Relaxed structures from a DFT study of a Si dangling bond (backed by two Si and one O) near the interface of SiO2 on Si(001)

They can include metastable forms and reference structures, such as a clean host or a free molecule. Learned potentials proposed many of the starting structures, and made any amorphous part.

A reaction's end (ClH6O86Si166, net moment 1 μB), relaxed in r2SCAN under constraints:
259
Lattice="12.1738 0 0 0 12.1738 0 -0.3008 0.1299 29.8115" pbc="T T T"
O 5.977 6.065 0.087
Si 9.359 11.236 0.128
O 3.811 1.385 0.196
Si 2.463 8.947 0.406
Si 2.262 0.918 0.533
O 10.417 10.073 0.479
Si 4.49 5.55 0.633
Si 11.734 7.671 0.621
Si 7.114 10.56 0.631
Si 5.286 1.919 0.692
Si 11.909 3.898 0.721
Si 7.464 6.613 0.663
Si 9.563 3.276 0.888
O 9.89 0.294 1.017
Si 2.321 10.978 1.676
Si 3.521 7.335 1.817
Si 6.112 0.077 1.917
Si 1.118 2.427 1.94
Si 7.204 8.581 1.926
Si 10.913 9.417 1.924
Si 8.416 4.96 2.025
Si 12.105 5.859 1.967
Si 4.821 3.733 2.063
Si 9.664 1.39 2.216
Si 4.173 11.555 3.138
Si 1.765 6.633 3.247
Si 5.327 8.002 3.234
Si 0.516 10.411 3.158
Si 2.919 3.134 3.306
Si 9.041 9.083 3.324
Si 7.805 0.683 3.426
Si 11.585 1.779 3.443
Si 6.645 4.279 3.4
Si 10.252 5.549 3.374
Si 1.126 8.541 4.532
Si 3.545 1.213 4.553
Si 5.993 6.172 4.635
Si 4.753 9.797 4.62
Si 10.879 3.674 4.685
Si 2.363 4.911 4.712
Si 8.442 10.954 4.66
Si -0.049 12.104 4.715
Si 7.205 2.476 4.78
Si 9.652 7.334 4.751
Si 1.781 0.602 6.008
Si 5.332 1.825 6.009
Si 0.522 4.299 6.038
Si 4.2 5.52 6.027
Si 7.801 6.725 6.05
Si 11.523 7.963 6.008
Si 2.93 9.147 5.961
Si 6.595 10.359 6.001
Si 10.261 11.549 6.038
Si 9.066 3.065 6.068
Si 9.668 1.22 7.386
Si 1.143 2.447 7.356
Si 4.773 3.667 7.364
Si 8.43 4.894 7.401
Si -0.073 6.13 7.378
Si 3.567 7.346 7.363
Si 7.206 8.55 7.395
Si 10.88 9.746 7.407
Si 2.357 10.957 7.366
Si 5.986 12.185 7.365
Si 7.822 0.626 8.722
Si 11.494 1.847 8.732
Si 2.956 3.069 8.727
Si 6.597 4.259 8.739
Si 10.272 5.512 8.737
Si 1.752 6.72 8.733
Si 0.533 10.383 8.746
Si 4.171 11.563 8.733
Si 5.389 7.926 8.751
Si 9.042 9.133 8.761
Si -0.074 0.043 10.105
Si 3.559 1.236 10.078
Si 7.229 2.446 10.098
Si 10.897 3.683 10.092
Si 2.37 4.893 10.096
Si 5.984 6.077 10.112
Si 9.638 7.293 10.123
Si 1.126 8.539 10.083
Si 4.784 9.753 10.102
Si 8.435 10.985 10.089
Si 5.388 1.837 11.429
Si 9.06 3.087 11.443
Si 11.482 7.911 11.443
Si 2.954 9.121 11.434
Si 6.609 10.381 11.445
Si 10.26 11.612 11.44
Si 1.746 0.65 11.469
Si 0.567 4.266 11.453
Si 4.169 5.483 11.501
Si 7.811 6.658 11.483
Si 9.681 1.285 12.801
Si 4.798 3.628 12.829
Si -0.028 6.089 12.794
Si 3.541 7.329 12.847
Si 7.175 8.521 12.759
Si 10.836 9.754 12.756
Si 2.342 10.951 12.751
Si 5.99 12.212 12.807
Si 1.191 2.478 12.877
Si 8.444 4.844 12.898
Si 7.824 0.737 14.136
Si 8.983 9.158 14.087
Si 0.512 10.301 14.075
Si 4.147 11.539 14.125
Si 11.497 1.896 14.194
Si 10.355 5.493 14.166
Si 1.745 6.67 14.241
Si 5.38 7.961 14.17
Si 3.052 2.995 14.282
Si 6.572 4.221 14.261
Si 9.712 7.37 15.419
Si 8.301 11.02 15.382
Si -0.039 12.166 15.391
Si 5.984 6.146 15.5
Si 1.073 8.521 15.543
Si 4.776 9.771 15.549
Si 3.595 1.089 15.62
Si 10.952 3.708 15.623
Si 2.517 4.872 15.602
Si 7.125 2.374 15.718
Si 10.301 11.304 16.481
Si 8.857 3.611 16.737
Si 7.942 6.595 16.668
Si 1.803 0.089 16.823
Si 11.271 8.403 16.845
Si 2.838 9.338 16.819
Si 6.423 10.921 16.794
Si 0.708 4.3 16.94
Si 5.538 1.037 17.004
Si 4.312 5.553 17.026
O 8.32 5.078 17.218
O 10.744 9.916 17.183
O 2.325 10.801 17.342
O 0.424 5.761 17.613
H 4.804 4.338 17.746
O 7.855 7.624 17.932
O 1.295 0.754 18.221
O 1.037 3.342 18.23
O 3.07 8.41 18.168
O 6.882 10.153 18.185
Cl 9.84 0.346 18.45
O 9.18 3.135 18.415
O 11.347 7.828 18.379
H 9.437 2.154 18.501
Si 4.143 7.286 18.658
Si 11.751 6.349 18.846
Si 7.025 8.674 18.831
O 10.416 5.447 19.02
O 5.537 8.06 18.981
Si 1.597 2.081 19.071
Si 4.623 1.349 19.212
O 3.207 2.191 19.281
Si 9.679 4.197 19.667
O 4.351 12.022 19.812
O 3.697 6.708 20.136
O 5.665 2.13 20.187
O 0.444 6.345 20.184
O 7.828 8.821 20.224
O 8.383 4.664 20.445
O 0.783 1.952 20.471
O 10.697 3.286 20.46
H 2.139 11.023 20.568
O 6.047 5.72 20.81
Si 3.468 11.392 21.047
O 8.043 1.492 21.113
H 2.4 8.021 21.105
Si 11.554 2.16 21.24
O 8.694 11.147 21.199
O 10.621 0.836 21.325
Si 4.673 6.352 21.399
Si 6.571 2.028 21.524
Si 7.244 4.941 21.553
Si 8.104 9.687 21.563
Si 9.102 0.428 21.738
Si 0.55 6.957 21.676
O 4.196 10.091 21.675
O 1.717 8.065 21.781
O 6.735 3.52 22.134
O 11.314 7.641 22.051
O 3.354 0.352 22.201
O 5.03 7.692 22.214
O 3.973 5.232 22.324
O 6.702 9.799 22.342
O 9.182 9.006 22.532
O 5.871 1.07 22.634
O 0.794 5.687 22.645
Si 5.209 9.251 22.602
O 11.82 2.733 22.722
O 7.768 5.861 22.773
Si 4.343 1.131 23.209
O 3.905 2.68 23.166
O 9.954 4.582 23.177
Si 10.394 8.229 23.23
O 8.957 0.525 23.347
Si 3.86 4.223 23.588
Si 10.998 3.546 23.857
Si 8.949 5.655 23.867
O 9.751 7.029 24.119
Si 1.077 5.321 24.186
O 11.297 9.149 24.215
O 4.95 9.43 24.198
O 2.434 4.473 24.294
O 11.29 0.257 24.451
Si 9.841 0.95 24.625
O 4.251 0.447 24.678
O 10.096 2.541 24.734
O 5.034 4.516 24.669
O -0.121 4.378 24.753
O 1.171 6.687 25.023
O 1.697 11.998 24.951
O 4.798 7.054 25.132
O 8.382 5.095 25.259
Si 5.425 8.51 25.452
O 7.054 8.501 25.584
Si 0.219 12.167 25.595
Si 11.181 9.382 25.826
Si 3.086 12.279 25.755
Si 4.939 5.62 25.855
O 9.099 0.485 25.954
O 9.586 9.425 26.072
O -0.249 10.759 26.284
O 0.313 1.328 26.55
Si 1.126 7.386 26.48
O 2.264 8.534 26.506
O 11.867 8.139 26.625
Si 8.071 9.266 26.601
O 2.908 1.403 26.716
Si 7.745 5.064 26.741
O 6.278 5.739 26.739
O 3.311 11.011 26.726
O 3.666 5.25 26.756
O 7.462 10.758 26.787
O 4.822 8.979 26.883
O 7.451 3.541 27.176
Si 8.275 12.094 27.201
Si 3.327 9.488 27.262
Si 1.556 1.931 27.45
O 1.744 3.551 27.605
O 1.38 6.21 27.583
O 8.73 5.871 27.745
O 7.251 1.024 27.765
Si 2.471 5.007 27.809
O 8.168 8.466 27.999
Si 7.274 2.509 28.403
O 9.313 11.709 28.373
Si 8.738 7.151 28.78
O 3.025 9.391 28.847
O 1.27 1.204 28.87
H -0.167 4.264 29.122
O 5.881 2.617 29.234
H 6.043 10.478 29.187
O 8.556 2.785 29.339
O 3.159 5.154 29.267
O 10.269 7.423 29.303
O 0.671 8.453 29.798

A reaction's end (ClH6O86Si166, net moment 1 μB), relaxed in r2SCAN:
259
Lattice="12.1738 0 0 0 12.1738 0 -0.3008 0.1299 29.8115" pbc="T T T"
O 5.98 6.059 0.097
Si 9.365 11.238 0.111
O 3.815 1.38 0.202
Si 2.466 8.943 0.394
Si 2.264 0.917 0.527
O 10.424 10.076 0.47
Si 4.492 5.543 0.636
Si 11.733 7.666 0.621
Si 7.121 10.555 0.625
Si 5.29 1.916 0.694
Si 11.915 3.897 0.719
Si 7.467 6.61 0.666
Si 9.568 3.274 0.881
O 9.891 0.292 1.009
Si 2.328 10.974 1.669
Si 3.526 7.333 1.814
Si 6.12 0.072 1.914
Si 1.123 2.425 1.939
Si 7.21 8.579 1.928
Si 10.916 9.419 1.914
Si 8.424 4.956 2.024
Si 12.111 5.856 1.969
Si 4.828 3.727 2.068
Si 9.67 1.387 2.21
Si 4.181 11.549 3.134
Si 1.774 6.629 3.247
Si 5.332 7.998 3.232
Si 0.523 10.406 3.152
Si 2.925 3.128 3.308
Si 9.05 9.081 3.322
Si 7.813 0.678 3.423
Si 11.591 1.773 3.44
Si 6.656 4.271 3.401
Si 10.259 5.543 3.374
Si 1.135 8.538 4.53
Si 3.554 1.206 4.551
Si 6.003 6.167 4.628
Si 4.761 9.794 4.618
Si 10.888 3.668 4.683
Si 2.373 4.906 4.711
Si 9.663 7.331 4.748
Si 8.453 10.951 4.658
Si -0.038 12.098 4.71
Si 7.216 2.469 4.78
Si 1.79 0.593 6.007
Si 5.342 1.817 6.008
Si 0.533 4.294 6.037
Si 4.214 5.513 6.024
Si 7.81 6.723 6.044
Si 11.534 7.958 6.007
Si 2.94 9.144 5.959
Si 6.606 10.356 5.998
Si 10.273 11.544 6.035
Si 9.079 3.057 6.068
Si 9.684 1.213 7.39
Si 1.153 2.439 7.355
Si 4.784 3.658 7.367
Si 8.437 4.889 7.394
Si -0.059 6.124 7.38
Si 3.582 7.34 7.358
Si 7.219 8.547 7.394
Si 10.893 9.743 7.404
Si 2.368 10.951 7.372
Si 5.999 12.18 7.368
Si 7.836 0.621 8.725
Si 11.511 1.838 8.736
Si 2.965 3.059 8.727
Si 6.611 4.248 8.738
Si 10.277 5.507 8.726
Si 1.774 6.714 8.73
Si 5.402 7.922 8.748
Si 0.542 10.376 8.749
Si 4.186 11.556 8.736
Si 9.058 9.132 8.756
Si 3.576 1.228 10.08
Si 7.243 2.44 10.104
Si 10.896 3.678 10.083
Si 2.379 4.883 10.093
Si 5.998 6.07 10.102
Si 9.658 7.292 10.113
Si 1.153 8.533 10.082
Si 4.802 9.746 10.102
Si 8.452 10.98 10.091
Si -0.055 12.207 10.114
Si 5.401 1.83 11.438
Si 0.558 4.273 11.441
Si 11.51 7.896 11.434
Si 2.974 9.128 11.443
Si 6.626 10.373 11.448
Si 1.771 0.635 11.479
Si 9.073 3.078 11.457
Si 4.184 5.472 11.491
Si 7.831 6.651 11.467
Si 10.274 11.608 11.451
Si 10.889 9.739 12.734
Si 9.679 1.273 12.827
Si 1.172 2.479 12.837
Si 4.817 3.628 12.837
Si -0.031 6.08 12.815
Si 3.547 7.314 12.831
Si 7.204 8.509 12.751
Si 2.392 10.953 12.794
Si 6.007 12.201 12.813
Si 8.461 4.854 12.892
Si 9.046 9.119 14.039
Si 5.39 7.939 14.135
Si 0.547 10.294 14.084
Si 7.817 0.704 14.164
Si 11.517 1.874 14.19
Si 3.012 3.024 14.225
Si 10.357 5.472 14.198
Si 1.759 6.668 14.241
Si 4.203 11.556 14.188
Si 6.605 4.225 14.253
Si 8.425 10.967 15.329
Si 9.731 7.377 15.443
Si -0.04 12.138 15.399
Si 5.993 6.151 15.493
Si 3.551 1.17 15.596
Si 10.948 3.658 15.637
Si 2.511 4.869 15.605
Si 1.105 8.515 15.557
Si 4.827 9.72 15.553
Si 7.162 2.399 15.716
Si 10.323 11.342 16.594
Si 7.968 6.529 16.672
Si 1.811 0.111 16.817
Si 2.878 9.344 16.828
Si 6.644 10.598 16.765
Si 8.92 3.472 16.881
Si 0.685 4.299 16.932
Si 11.304 8.402 16.866
Si 5.261 1.812 17.005
O 8.342 4.987 16.985
Si 4.309 5.591 17.017
O 10.799 9.912 17.196
H 6.158 11.96 17.202
O 2.384 10.828 17.292
O 0.412 5.756 17.61
H 4.799 4.382 17.749
O 7.893 7.282 18.115
O 7.185 9.841 18.106
Cl 9.857 0.369 18.185
O 1.343 0.75 18.236
O 0.995 3.321 18.203
O 3.114 8.459 18.202
O 11.368 7.821 18.392
O 9.138 3.144 18.467
Si 4.161 7.3 18.673
Si 11.716 6.319 18.85
Si 7.133 8.45 18.913
O 10.373 5.449 18.982
O 5.574 8.029 19.022
Si 1.545 2.094 19.094
Si 4.576 1.519 19.255
O 3.128 2.276 19.401
Si 9.627 4.17 19.621
O 4.394 12.141 19.767
O 3.692 6.694 20.13
O 0.404 6.301 20.197
O 5.612 2.263 20.255
O 7.885 8.679 20.319
O 0.703 1.947 20.462
O 10.686 3.393 20.526
O 8.383 4.716 20.467
H 2.219 11.037 20.476
O 6.031 5.718 20.856
Si 3.524 11.448 20.985
O 7.97 1.46 21.096
H 2.391 7.936 21.07
O 8.666 11.116 21.133
O 10.546 0.85 21.222
Si 11.473 2.184 21.218
Si 4.653 6.356 21.415
Si 6.552 2.074 21.558
Si 7.262 4.965 21.578
Si 8.136 9.656 21.588
O 4.277 10.163 21.624
Si 9.055 0.407 21.679
Si 0.532 6.922 21.681
O 1.728 8.002 21.767
O 11.325 7.654 22.074
O 3.347 0.377 22.162
O 6.783 3.544 22.197
O 4.987 7.721 22.198
O 3.936 5.255 22.35
O 6.735 9.766 22.366
O 9.235 9.077 22.598
Si 5.218 9.273 22.582
O 5.845 1.109 22.659
O 11.754 2.664 22.737
O 0.752 5.66 22.669
O 7.768 5.906 22.798
Si 4.308 1.15 23.201
O 3.856 2.695 23.18
O 9.943 4.589 23.199
O 8.951 0.48 23.297
Si 10.425 8.242 23.266
Si 3.826 4.238 23.606
Si 10.955 3.513 23.858
Si 8.952 5.675 23.88
O 9.766 7.042 24.144
Si 1.03 5.295 24.21
O 4.938 9.445 24.179
O 2.413 4.493 24.334
O 11.339 9.139 24.263
O 11.253 0.241 24.468
Si 9.795 0.924 24.593
O 4.207 0.442 24.66
O 10.027 2.517 24.724
O 5.009 4.515 24.685
O -0.144 4.316 24.764
O 1.657 12.004 24.952
O 1.084 6.66 25.058
O 4.801 7.059 25.118
O 8.381 5.113 25.273
Si 5.416 8.521 25.43
O 7.044 8.508 25.575
Si 0.186 12.175 25.608
Si 3.052 12.275 25.743
O 9.033 0.454 25.914
Si 4.931 5.632 25.857
Si 11.178 9.39 25.864
O 9.576 9.437 26.079
O -0.266 10.775 26.327
Si 1.094 7.378 26.503
O 2.249 8.513 26.496
O 0.29 1.341 26.558
Si 8.06 9.26 26.6
O 2.889 1.398 26.712
Si 7.734 5.063 26.744
O 6.269 5.742 26.747
O 11.851 8.155 26.689
O 3.276 11.005 26.712
O 3.66 5.286 26.772
O 7.436 10.741 26.82
O 4.806 8.986 26.861
O 7.439 3.537 27.175
Si 3.308 9.48 27.241
Si 8.253 12.085 27.194
Si 1.543 1.936 27.445
O 1.744 3.556 27.607
O 1.368 6.213 27.616
O 7.242 1.018 27.776
Si 2.467 5.013 27.817
O 8.722 5.848 27.767
O 8.164 8.447 27.992
Si 7.273 2.508 28.401
O 9.313 11.718 28.358
Si 8.735 7.14 28.78
O 3.017 9.382 28.833
O 1.267 1.212 28.872
H -0.159 4.263 29.121
O 5.885 2.621 29.243
H 6.037 10.466 29.192
O 8.558 2.785 29.336
O 3.158 5.141 29.279
O 10.265 7.413 29.312
O 0.671 8.449 29.804

A reaction's end (ClH6O86Si166, net moment 1 μB), relaxed in r2SCAN:
259
Lattice="12.1738 0 0 0 12.1738 0 -0.3008 0.1299 29.8115" pbc="T T T"
O 5.977 6.07 0.095
Si 9.364 11.239 0.128
O 3.814 1.385 0.207
Si 2.468 8.946 0.411
Si 2.265 0.918 0.542
O 10.426 10.079 0.483
Si 4.487 5.553 0.633
Si 11.736 7.673 0.626
Si 7.119 10.561 0.632
Si 5.29 1.922 0.696
Si 11.914 3.902 0.723
Si 7.464 6.617 0.667
Si 9.567 3.28 0.89
O 9.891 0.297 1.02
Si 2.328 10.978 1.681
Si 3.525 7.337 1.825
Si 6.118 0.079 1.918
Si 1.121 2.431 1.945
Si 7.208 8.584 1.931
Si 10.918 9.421 1.926
Si 8.42 4.963 2.026
Si 12.11 5.862 1.972
Si 4.824 3.737 2.064
Si 9.669 1.393 2.219
Si 4.18 11.558 3.141
Si 5.331 8.006 3.239
Si 0.521 10.414 3.163
Si 2.923 3.139 3.309
Si 1.769 6.636 3.253
Si 9.046 9.088 3.327
Si 7.809 0.687 3.428
Si 11.589 1.781 3.446
Si 6.649 4.282 3.4
Si 10.255 5.552 3.375
Si 1.132 8.546 4.537
Si 3.55 1.218 4.554
Si 6 6.176 4.634
Si 4.759 9.803 4.623
Si 10.882 3.678 4.685
Si 2.37 4.915 4.716
Si 8.448 10.959 4.661
Si -0.043 12.107 4.718
Si 7.209 2.481 4.779
Si 9.661 7.338 4.752
Si 1.785 0.607 6.01
Si 5.336 1.831 6.009
Si 0.526 4.304 6.037
Si 4.208 5.527 6.029
Si 7.809 6.731 6.047
Si 11.529 7.968 6.011
Si 2.937 9.154 5.964
Si 6.602 10.366 6.003
Si 10.265 11.555 6.039
Si 9.069 3.07 6.067
Si 9.672 1.227 7.387
Si 1.147 2.452 7.357
Si 4.78 3.672 7.367
Si 8.434 4.899 7.401
Si -0.067 6.133 7.38
Si 3.576 7.353 7.366
Si 7.216 8.555 7.395
Si 10.884 9.754 7.409
Si 2.364 10.964 7.372
Si 5.992 12.193 7.368
Si 7.826 0.636 8.725
Si 11.497 1.857 8.729
Si 2.961 3.076 8.724
Si 6.604 4.264 8.74
Si 10.275 5.52 8.735
Si 1.761 6.724 8.732
Si 0.536 10.393 8.746
Si 4.18 11.571 8.735
Si 5.402 7.933 8.75
Si 9.048 9.142 8.762
Si -0.072 0.054 10.101
Si 3.569 1.246 10.076
Si 7.235 2.457 10.104
Si 10.899 3.692 10.092
Si 2.378 4.897 10.094
Si 5.992 6.083 10.111
Si 9.643 7.301 10.121
Si 1.131 8.545 10.076
Si 4.803 9.761 10.095
Si 8.44 10.995 10.09
Si 5.394 1.847 11.438
Si 11.486 7.925 11.441
Si 2.968 9.127 11.411
Si 10.264 11.626 11.443
Si 1.751 0.663 11.459
Si 9.065 3.101 11.455
Si 0.57 4.281 11.451
Si 4.177 5.486 11.502
Si 7.818 6.665 11.484
Si 6.617 10.396 11.454
Si 2.358 10.956 12.721
Si 6.003 0.056 12.822
Si 9.681 1.294 12.81
Si 4.811 3.639 12.847
Si -0.03 6.101 12.796
Si 3.54 7.337 12.83
Si 7.189 8.531 12.759
Si 10.843 9.767 12.75
Si 1.192 2.49 12.867
Si 8.448 4.861 12.909
Si 0.541 10.31 14.041
Si 5.376 7.971 14.142
Si 8.992 9.183 14.083
Si 4.136 11.562 14.108
Si 7.833 0.759 14.161
Si 11.505 1.907 14.181
Si 10.36 5.507 14.175
Si 1.748 6.688 14.231
Si 3.042 3.018 14.277
Si 6.585 4.224 14.28
Si -0.037 12.154 15.344
Si 9.729 7.405 15.42
Si 8.353 11.039 15.389
Si 5.981 6.171 15.486
Si 1.079 8.543 15.531
Si 4.766 9.781 15.507
Si 3.582 1.11 15.612
Si 10.933 3.702 15.622
Si 2.498 4.893 15.605
Si 7.165 2.405 15.768
Si 10.329 11.41 16.542
Si 7.949 6.62 16.645
Si 6.414 10.922 16.74
Si 1.784 0.102 16.8
Si 2.847 9.353 16.807
Si 8.916 3.589 16.898
Si 0.675 4.315 16.934
Si 11.284 8.458 16.851
Si 5.523 1.047 16.975
Si 4.308 5.57 17.011
O 8.319 5.101 17.127
O 10.768 9.966 17.18
O 2.335 10.82 17.316
O 0.34 5.756 17.614
H 4.8 4.342 17.709
O 7.854 7.639 17.918
O 6.774 10.117 18.131
O 1.269 0.762 18.2
O 1.055 3.351 18.201
O 3.096 8.43 18.157
O 9.322 3.225 18.443
O 11.4 7.893 18.38
Cl 8.471 0.448 18.456
Si 4.141 7.283 18.662
Si 7.007 8.675 18.814
Si 11.733 6.401 18.869
O 5.546 8.016 19.017
Si 1.585 2.087 19.054
O 10.362 5.605 19.138
Si 4.613 1.337 19.198
O 3.198 2.176 19.266
H 8.042 1.134 19.487
Si 9.7 4.232 19.654
O 4.345 12.018 19.819
O 3.688 6.696 20.133
O 5.652 2.118 20.188
O 0.506 6.406 20.16
O 7.83 8.892 20.188
O 0.776 1.975 20.458
O 10.789 3.467 20.539
O 8.384 4.615 20.484
H 2.138 11.005 20.57
O 6.058 5.733 20.812
H 2.416 8.081 21.141
Si 3.462 11.388 21.051
O 10.573 0.92 21.21
O 7.993 1.513 21.158
Si 11.546 2.232 21.219
O 8.702 11.18 21.257
Si 4.676 6.35 21.392
Si 6.511 2.055 21.556
Si 7.247 4.94 21.556
Si 8.11 9.704 21.557
Si 0.582 6.97 21.669
O 4.203 10.097 21.685
Si 9.112 0.474 21.751
O 1.748 8.075 21.833
O 11.341 7.643 22.05
O 3.329 0.344 22.21
O 6.672 3.542 22.158
O 5.019 7.691 22.214
O 3.987 5.223 22.32
O 6.711 9.786 22.348
O 9.193 8.992 22.499
O 0.814 5.684 22.625
Si 5.214 9.246 22.603
O 5.838 1.073 22.655
O 11.807 2.677 22.755
O 7.766 5.852 22.79
Si 4.308 1.127 23.222
O 3.874 2.676 23.182
O 9.955 4.559 23.204
Si 10.402 8.224 23.214
O 8.996 0.617 23.35
Si 3.869 4.226 23.588
Si 11.017 3.54 23.877
Si 8.956 5.649 23.87
O 9.761 7.025 24.107
Si 1.093 5.337 24.171
O 11.285 9.154 24.212
O 4.955 9.423 24.201
O 2.455 4.504 24.306
O 11.289 0.246 24.474
O 4.237 0.441 24.691
Si 9.863 0.98 24.657
O -0.094 4.389 24.745
O 5.045 4.505 24.674
O 10.146 2.559 24.816
O 1.174 6.708 25.004
O 1.695 11.983 24.974
O 4.798 7.044 25.139
O 8.393 5.107 25.274
Si 5.425 8.5 25.454
O 7.053 8.493 25.593
Si 0.218 12.153 25.614
Si 11.174 9.374 25.824
Si 3.082 12.271 25.774
Si 4.945 5.608 25.859
O 9.083 0.486 25.954
O 9.581 9.421 26.079
O -0.253 10.745 26.3
Si 1.124 7.386 26.468
O 2.257 8.539 26.515
O 0.311 1.315 26.569
O 11.86 8.129 26.621
Si 8.068 9.262 26.607
O 2.906 1.398 26.733
Si 7.75 5.063 26.748
O 6.281 5.733 26.748
O 3.317 11.01 26.75
O 3.679 5.233 26.768
O 7.458 10.754 26.798
O 4.82 8.97 26.886
O 7.459 3.537 27.18
Si 8.27 12.092 27.205
Si 3.329 9.482 27.269
Si 1.553 1.927 27.462
O 1.742 3.547 27.618
O 1.382 6.204 27.566
O 7.249 1.019 27.779
Si 2.472 5.004 27.807
O 8.73 5.865 27.764
O 8.168 8.466 28.008
Si 7.278 2.509 28.407
O 9.316 11.711 28.374
Si 8.739 7.151 28.786
O 1.268 1.204 28.885
O 3.034 9.381 28.858
H -0.162 4.27 29.125
O 5.885 2.623 29.24
H 6.045 10.476 29.192
O 8.559 2.783 29.347
O 3.149 5.164 29.272
O 10.27 7.424 29.314
O 0.675 8.454 29.807
